Relaxed surfaces of YZrSb (I4/mmm)

Miller indices refer to the conventional cell with roughly a = 4.3 Å, c = 16.6 Å. A slab's termination, or an adsorbate's site, needn't be the most stable one. Unless it was free, the lattice is the bulk crystal's, which may come from another functional.

A (001) slab (4 Sb, 4 Y and 4 Zr atoms), relaxed in RPBE:
12
Lattice="4.3154 0 0 0 4.3154 0 0 0 29.5968" pbc="T T F"
Y 0 0 7.865
Sb 2.158 2.158 8.367
Zr 2.158 0 10.599
Zr 0 2.158 10.599
Sb 2.158 2.158 12.833
Y 0 0 13.565
Y 2.158 2.158 16.032
Sb 0 0 16.764
Zr 2.158 0 18.998
Zr 0 2.158 18.998
Sb 0 0 21.23
Y 2.158 2.158 21.732

A (001) slab with H added as an adsorbate (1 H, 8 Sb, 8 Y and 8 Zr atoms), relaxed in RPBE with the first 12 atoms held:
25
Lattice="4.3154 4.3154 0 -4.3154 4.3154 0 0 0 29.5968" pbc="T T F"
Y 0 0 6.615
Y 0 4.315 6.615
Sb -2.158 2.158 7.117
Sb 2.158 2.158 7.117
Zr 0 2.158 9.349
Zr -2.158 4.315 9.349
Zr 2.158 4.315 9.349
Zr 0 6.473 9.349
Sb -2.158 2.158 11.583
Sb 2.158 2.158 11.583
Y 0 0 12.315
Y 0 4.315 12.315
Y 2.158 2.168 14.779
Y 2.158 6.47 14.779
Sb -4.304 4.319 15.516
Sb -0.012 4.319 15.516
Zr -0.002 2.162 17.749
Zr 2.158 4.317 17.69
Zr 0.002 6.477 17.749
Zr -2.158 4.322 17.805
Sb 0.198 4.32 19.96
Sb 4.117 4.32 19.96
Y -2.158 2.455 20.672
Y -2.158 6.185 20.672
H -2.158 4.321 21.91

A (001) slab with H added as an adsorbate (1 H, 8 Sb, 8 Y and 8 Zr atoms), relaxed in RPBE with the first 12 atoms held:
25
Lattice="4.3154 4.3154 0 -4.3154 4.3154 0 0 0 29.5968" pbc="T T F"
Y 0 0 6.615
Y 0 4.315 6.615
Sb -2.158 2.158 7.117
Sb 2.158 2.158 7.117
Zr 0 2.158 9.349
Zr -2.158 4.315 9.349
Zr 2.158 4.315 9.349
Zr 0 6.473 9.349
Sb -2.158 2.158 11.583
Sb 2.158 2.158 11.583
Y 0 0 12.315
Y 0 4.315 12.315
Y -2.158 2.158 14.775
Y 2.158 2.158 14.79
Sb 0 0 15.517
Sb 0 4.315 15.517
Zr -0.005 2.158 17.744
Zr -2.158 4.311 17.744
Zr 2.158 4.32 17.744
Zr 0.005 6.473 17.744
Sb 0 0 19.992
Sb 0 4.315 19.992
Y -2.158 2.158 20.596
Y 2.158 2.158 20.791
H 2.158 2.158 22.811

A (001) slab (8 Sb, 8 Y and 8 Zr atoms), relaxed in RPBE with the first 12 atoms held:
24
Lattice="4.3154 4.3154 0 -4.3154 4.3154 0 0 0 29.5968" pbc="T T F"
Y 0 0 6.615
Y 0 4.315 6.615
Sb -2.158 2.158 7.117
Sb 2.158 2.158 7.117
Zr 0 2.158 9.349
Zr -2.158 4.315 9.349
Zr 2.158 4.315 9.349
Zr 0 6.473 9.349
Sb -2.158 2.158 11.583
Sb 2.158 2.158 11.583
Y 0 0 12.315
Y 0 4.315 12.315
Y -2.158 6.47 14.786
Y 2.158 6.471 14.785
Sb 0.001 4.313 15.515
Sb -0.001 8.628 15.515
Zr -0.014 2.155 17.748
Zr -2.158 4.326 17.748
Zr 2.158 4.3 17.748
Zr 0.014 6.47 17.748
Sb 0 4.312 19.981
Sb 0 8.628 19.981
Y -2.158 6.47 20.488
Y 2.158 6.47 20.49

A (001) slab (4 Sb, 4 Y and 4 Zr atoms), relaxed in r2SCAN+rVV10:
12
Lattice="4.2608 0 0 0 4.2608 0 0 0 29.4907" pbc="T T F"
Y 0 0 7.833
Sb 2.13 2.13 8.384
Zr 2.13 0 10.59
Zr 0 2.13 10.59
Sb 2.13 2.13 12.805
Y 0 0 13.526
Y 2.13 2.13 15.965
Sb 0 0 16.685
Zr 2.13 0 18.901
Zr 0 2.13 18.901
Sb 0 0 21.107
Y 2.13 2.13 21.658
